Relaxed surfaces of Sr3Sc2O6 (R-3c)

Miller indices refer to the conventional cell with roughly a = 9.8 Å, c = 11.2 Å. A slab's termination, or an adsorbate's site, needn't be the most stable one. Unless it was free, the lattice is the bulk crystal's, which may come from another functional.

A (10-14) slab (48 O, 16 Sc and 24 Sr atoms), relaxed in r2SCAN+rVV10 with the first 28 atoms held:
88
Lattice="9.7913 0 0 0 11.9054 0 0 0 26.8287" pbc="T T F"
Sc 0 2.447 12.086
Sc 4.896 5.423 12.086
Sr 8.449 5.423 12.086
Sc 0 8.4 12.086
Sr 1.342 11.376 12.086
Sc 4.896 11.376 12.086
O 8.85 0.796 12.951
O 4.243 3.576 13.013
O 0.941 6.749 12.951
O 5.548 9.529 13.013
Sr 6.672 2.393 13.05
Sr 3.119 8.346 13.05
O 1.594 1.869 13.305
O 8.197 7.822 13.305
O 6.49 5.124 13.524
O 3.302 11.077 13.524
O 9.139 3.418 13.816
Sr 1.777 4.601 13.778
O 0.653 9.371 13.816
Sr 8.014 10.553 13.778
O 5.837 0.245 13.878
O 3.954 6.198 13.878
Sc 0 1.571 14.743
Sr 3.554 1.571 14.743
Sc 4.896 4.547 14.743
Sc 0 7.523 14.743
Sr 6.238 7.523 14.743
Sc 4.896 10.5 14.743
Sr 1.148 0.986 8.169
Sr 8.643 6.939 8.169
O 8.504 1.756 8.399
O 1.287 7.709 8.399
O 3.637 1.455 8.557
O 6.154 7.408 8.557
O 7.81 4.768 8.713
O 1.981 10.721 8.713
Sr 5.904 2.367 9.109
Sr 3.887 8.319 9.109
Sc 6.06 5.611 9.373
Sc 3.732 11.564 9.373
Sc 9.02 3.32 9.487
Sc 0.772 9.273 9.487
O 4.753 4.256 10.108
O 5.038 10.209 10.108
O 0.608 1.447 10.39
O 9.183 7.399 10.39
Sr 8.124 0.323 10.451
Sr 1.667 6.275 10.451
O 0.726 4.11 10.9
O 9.066 10.062 10.9
Sr 3.058 2.575 10.987
Sr 6.734 8.528 10.987
O 3.277 0.23 11.113
O 5.886 0.949 11.053
O 7.97 2.954 11.052
O 6.514 6.182 11.113
O 3.905 6.902 11.053
O 1.822 8.906 11.052
O 1.618 0.812 15.716
O 8.173 6.764 15.716
O 8.801 0.092 15.776
O 3.074 4.04 15.776
Sr 7.953 4.419 15.842
O 0.991 6.045 15.776
O 6.717 9.993 15.776
Sr 1.838 10.371 15.842
O 5.621 2.884 15.929
O 4.17 8.837 15.929
Sr 6.563 0.719 16.378
O 5.504 5.547 16.438
Sr 3.228 6.671 16.378
O 4.287 11.5 16.438
O 9.648 2.738 16.72
O 0.143 8.69 16.72
Sc 4.124 3.673 17.342
Sc 5.667 9.626 17.342
Sc 1.164 1.383 17.456
Sc 8.627 7.335 17.456
Sr 1.009 4.627 17.72
Sr 8.783 10.58 17.72
O 2.915 2.226 18.116
O 6.877 8.178 18.116
O 8.533 5.539 18.271
O 1.259 11.491 18.271
O 3.609 5.238 18.43
O 6.183 11.19 18.43
Sr 3.747 0.055 18.66
Sr 6.044 6.008 18.66

A (10-14) slab (48 O, 16 Sc and 24 Sr atoms), relaxed in r2SCAN+rVV10:
88
Lattice="9.7913 0 0 0 11.9054 0 0 0 25.8071" pbc="T T F"
Sr 6.802 4.421 8.025
Sr 2.99 10.374 8.025
O 5.122 2.784 8.111
O 1.923 5.181 8.14
O 4.669 8.737 8.111
O 7.868 11.134 8.14
O 8.755 5.769 8.253
O 1.036 11.722 8.253
Sc 0.282 4.423 8.819
Sc 9.51 10.375 8.819
Sr 8.677 1.255 9.066
Sr 1.114 7.208 9.066
Sc 5.102 1.247 9.201
Sc 4.689 7.2 9.201
Sr 3.344 4.026 9.599
Sr 6.447 9.979 9.599
O 5.541 5.391 9.74
O 4.251 11.344 9.74
O 0.973 2.688 9.817
O 8.818 8.641 9.817
O 8.196 3.543 9.979
O 1.595 9.496 9.979
Sr 1.824 0.492 10.544
O 6.598 0.944 10.474
Sr 7.967 6.445 10.544
O 3.193 6.896 10.474
O 0.488 5.28 10.69
O 9.304 11.233 10.69
O 4.038 1.969 10.763
O 5.753 7.922 10.763
Sc 9.771 3.422 11.455
Sc 0.021 9.374 11.455
Sr 6.276 3.315 11.585
Sr 3.516 9.268 11.585
Sc 4.929 0.279 11.71
Sc 4.862 6.232 11.71
O 3.981 4.585 12.426
O 5.81 10.538 12.426
O 0.672 1.54 12.466
O 9.119 7.493 12.466
Sr 8.023 0.282 12.561
Sr 1.769 6.235 12.561
O 6.496 5.685 12.798
O 3.296 11.638 12.798
O 8.191 3.062 13.009
O 1.6 9.015 13.009
Sr 3.127 2.512 13.246
Sr 6.664 8.465 13.246
O 5.568 1.254 13.341
O 4.224 7.207 13.341
O 0.915 4.162 13.382
O 8.877 10.115 13.382
Sc 0.034 2.515 14.097
Sc 9.758 8.468 14.097
Sr 8.411 5.432 14.222
Sr 1.38 11.385 14.222
Sc 4.916 5.325 14.352
Sc 4.875 11.278 14.352
O 8.934 0.825 15.044
O 0.857 6.778 15.044
O 4.408 3.467 15.117
O 5.383 9.419 15.117
O 1.702 1.85 15.333
Sr 6.72 2.302 15.263
O 8.089 7.803 15.333
Sr 3.071 8.255 15.263
O 6.491 5.204 15.828
O 3.3 11.156 15.828
O 5.869 0.106 15.991
O 3.922 6.058 15.991
O 9.146 3.356 16.067
O 0.645 9.309 16.067
Sr 1.551 4.721 16.208
Sr 8.24 10.673 16.208
Sc 0.206 1.547 16.606
Sc 9.585 7.5 16.606
Sr 3.782 1.539 16.742
Sr 6.009 7.492 16.742
Sc 4.614 4.324 16.988
Sc 5.177 10.277 16.988
O 5.932 2.978 17.554
O 3.859 8.93 17.554
O 0.227 0.01 17.696
O 2.972 3.566 17.667
O 9.564 5.962 17.696
O 6.819 9.519 17.667
Sr 7.885 4.326 17.782
Sr 1.906 10.278 17.782

A (10-14) slab (72 O, 24 Sc and 36 Sr atoms), relaxed in r2SCAN+rVV10 with the first 56 atoms held:
132
Lattice="9.7913 0 0 0 11.9054 0 0 0 32.1419" pbc="T T F"
O 4.243 3.576 13.013
O 5.548 9.529 13.013
Sr 6.672 2.393 13.05
Sr 3.119 8.346 13.05
O 1.594 1.869 13.305
O 8.197 7.822 13.305
O 6.49 5.124 13.524
O 3.302 11.077 13.524
O 9.139 3.418 13.816
Sr 1.777 4.601 13.778
O 0.653 9.371 13.816
Sr 8.014 10.553 13.778
O 5.837 0.245 13.878
O 3.954 6.198 13.878
Sc 0 1.571 14.743
Sr 3.554 1.571 14.743
Sc 4.896 4.547 14.743
Sc 0 7.523 14.743
Sr 6.238 7.523 14.743
Sc 4.896 10.5 14.743
O 5.837 2.896 15.607
O 3.954 8.849 15.607
Sr 8.014 4.493 15.707
O 0.653 5.676 15.67
Sr 1.777 10.446 15.707
O 9.139 11.629 15.67
O 3.302 3.969 15.961
O 6.49 9.922 15.961
O 1.594 1.272 16.181
O 8.197 7.224 16.181
Sr 6.672 0.748 16.435
Sr 3.119 6.701 16.435
O 8.85 2.345 16.535
O 5.548 5.518 16.472
O 0.941 8.298 16.535
O 4.243 11.47 16.472
Sc 0 0.694 17.399
Sr 1.342 3.67 17.399
Sc 4.896 3.67 17.399
Sc 0 6.647 17.399
Sc 4.896 9.623 17.399
Sr 8.449 9.623 17.399
O 5.548 1.823 18.326
O 8.85 4.996 18.264
O 4.243 7.776 18.326
O 0.941 10.948 18.264
Sr 3.119 0.64 18.363
Sr 6.672 6.593 18.363
O 8.197 0.117 18.618
O 1.594 6.069 18.618
O 3.302 3.372 18.837
O 6.49 9.324 18.837
O 0.653 1.665 19.129
Sr 8.014 2.848 19.092
O 9.139 7.618 19.129
Sr 1.777 8.8 19.092
Sr 1.135 1.008 8.146
Sr 8.656 6.961 8.146
O 8.505 1.776 8.402
O 1.286 7.729 8.402
O 3.631 1.447 8.543
O 6.161 7.4 8.543
O 7.862 4.786 8.689
O 1.929 10.739 8.689
Sr 5.917 2.338 9.069
Sr 3.874 8.291 9.069
Sc 6.11 5.602 9.363
Sc 3.681 11.555 9.363
Sc 9.039 3.337 9.498
Sc 0.752 9.29 9.498
O 4.81 4.239 10.09
O 4.982 10.191 10.09
O 0.629 1.485 10.375
O 9.162 7.438 10.375
Sr 8.145 0.347 10.463
Sr 1.646 6.299 10.463
O 0.76 4.125 10.945
O 9.031 10.077 10.945
O 5.882 0.928 11.011
Sr 3.096 2.584 10.961
O 3.909 6.881 11.011
Sr 6.695 8.537 10.961
O 3.247 0.231 11.109
O 7.999 2.965 11.06
O 6.544 6.184 11.109
O 1.792 8.917 11.06
Sc 4.91 5.421 12.045
Sc 4.882 11.374 12.045
Sc 0.044 2.465 12.078
Sc 9.747 8.417 12.078
Sr 8.459 5.461 12.179
Sr 1.332 11.414 12.179
O 8.894 0.778 12.922
O 0.897 6.731 12.922
O 5.793 4.463 19.22
O 3.998 10.416 19.22
Sr 3.563 5.733 19.963
Sr 6.228 11.685 19.963
Sc 4.852 2.776 20.064
Sc 0.014 5.772 20.097
Sc 4.94 8.729 20.064
Sc 9.777 11.725 20.097
O 1.648 5.01 21.033
O 8.143 10.962 21.033
O 6.688 2.276 21.082
O 8.805 4.313 21.131
O 3.103 8.229 21.082
O 0.986 10.266 21.131
O 4.136 1.117 21.197
Sr 1.8 2.657 21.181
O 5.656 7.069 21.197
Sr 7.992 8.61 21.181
Sr 6.542 4.895 21.679
Sr 3.249 10.847 21.679
O 4.267 3.756 21.767
O 5.525 9.708 21.767
O 0.086 1.002 22.052
O 9.705 6.955 22.052
Sc 5.648 1.904 22.644
Sc 4.143 7.857 22.644
Sc 1.214 5.592 22.778
Sc 8.577 11.544 22.778
Sr 8.77 2.903 23.073
Sr 1.022 8.856 23.073
O 6.825 0.455 23.453
O 2.967 6.407 23.453
O 1.265 3.794 23.599
O 8.526 9.747 23.599
O 6.182 3.465 23.74
O 3.61 9.417 23.74
Sr 3.761 4.233 23.996
Sr 6.031 10.185 23.996

A (10-14) slab (72 O, 24 Sc and 36 Sr atoms), relaxed in r2SCAN+rVV10 with the first 56 atoms held:
132
Lattice="9.7913 0 0 0 11.9054 0 0 0 31.1203" pbc="T T F"
Sr 8.014 0.293 12.539
O 0.653 1.476 12.502
Sr 1.777 6.246 12.539
O 9.139 7.429 12.502
O 6.49 5.722 12.794
O 3.302 11.675 12.794
O 8.197 3.025 13.013
O 1.594 8.977 13.013
O 5.548 1.318 13.305
Sr 3.119 2.501 13.268
O 4.243 7.271 13.305
Sr 6.672 8.453 13.268
O 0.941 4.098 13.367
O 8.85 10.051 13.367
Sc 0 2.447 14.232
Sc 4.896 5.423 14.232
Sr 8.449 5.423 14.232
Sc 0 8.4 14.232
Sr 1.342 11.376 14.232
Sc 4.896 11.376 14.232
O 8.85 0.796 15.096
O 0.941 6.749 15.096
Sr 6.672 2.393 15.196
O 4.243 3.576 15.159
Sr 3.119 8.346 15.196
O 5.548 9.529 15.159
O 1.594 1.869 15.45
O 8.197 7.822 15.45
O 6.49 5.124 15.67
O 3.302 11.077 15.67
Sr 1.777 4.601 15.924
Sr 8.014 10.553 15.924
O 5.837 0.245 16.024
O 9.139 3.418 15.961
O 3.954 6.198 16.024
O 0.653 9.371 15.961
Sc 0 1.571 16.888
Sr 3.554 1.571 16.888
Sc 4.896 4.547 16.888
Sc 0 7.523 16.888
Sr 6.238 7.523 16.888
Sc 4.896 10.5 16.888
O 5.837 2.896 17.753
O 0.653 5.676 17.816
O 3.954 8.849 17.753
O 9.139 11.629 17.816
Sr 8.014 4.493 17.853
Sr 1.777 10.446 17.853
O 3.302 3.969 18.107
O 6.49 9.922 18.107
O 1.594 1.272 18.326
O 8.197 7.224 18.326
Sr 6.672 0.748 18.581
O 5.548 5.518 18.618
Sr 3.119 6.701 18.581
O 4.243 11.47 18.618
Sr 6.82 4.43 8.023
Sr 2.971 10.383 8.023
O 5.118 2.805 8.08
O 1.886 5.153 8.146
O 4.674 8.757 8.08
O 7.905 11.106 8.146
O 8.754 5.78 8.287
O 1.038 11.733 8.287
Sc 0.251 4.401 8.887
Sc 9.54 10.353 8.887
Sr 8.709 1.239 9.047
Sr 1.082 7.192 9.047
Sc 5.103 1.266 9.155
Sc 4.688 7.218 9.155
Sr 3.327 4.029 9.579
Sr 6.464 9.982 9.579
O 5.54 5.403 9.734
O 4.252 11.355 9.734
O 0.985 2.673 9.867
O 8.806 8.625 9.867
O 8.194 3.52 9.952
O 1.597 9.473 9.952
O 6.592 0.94 10.442
O 3.199 6.893 10.442
Sr 1.809 0.484 10.575
Sr 7.983 6.437 10.575
O 4.054 1.989 10.735
O 0.484 5.259 10.724
O 5.737 7.942 10.735
O 9.308 11.212 10.724
Sc 0.009 3.368 11.546
Sc 9.783 9.321 11.546
Sc 4.918 0.301 11.637
Sr 6.301 3.319 11.553
Sc 4.873 6.254 11.637
Sr 3.49 9.272 11.553
O 3.988 4.626 12.441
O 5.803 10.578 12.441
O 8.884 2.368 18.679
O 0.908 8.321 18.679
Sc 9.769 0.74 19.483
Sc 0.022 6.693 19.483
Sc 4.904 3.626 19.575
Sr 1.405 3.675 19.567
Sc 4.887 9.579 19.575
Sr 8.386 9.627 19.567
O 5.379 1.735 20.397
O 8.95 5.005 20.385
O 4.412 7.688 20.397
O 0.842 10.958 20.385
Sr 3.087 0.557 20.545
Sr 6.704 6.51 20.545
O 8.095 0.101 20.678
O 1.696 6.054 20.678
O 3.298 3.474 21.168
O 6.493 9.427 21.168
O 5.881 4.321 21.253
O 3.91 10.274 21.253
O 0.644 1.591 21.386
O 9.147 7.544 21.386
Sr 8.223 2.965 21.541
Sr 1.569 8.918 21.541
Sc 0.208 5.728 21.965
Sc 9.584 11.681 21.965
Sr 3.814 5.755 22.073
Sr 5.978 11.707 22.073
Sc 5.147 2.593 22.234
Sc 4.644 8.546 22.234
O 3.858 1.214 22.833
O 5.933 7.166 22.833
O 6.782 1.841 22.974
O 0.222 4.189 23.04
O 3.01 7.794 22.974
O 9.569 10.142 23.04
Sr 1.924 2.563 23.097
Sr 7.867 8.516 23.097
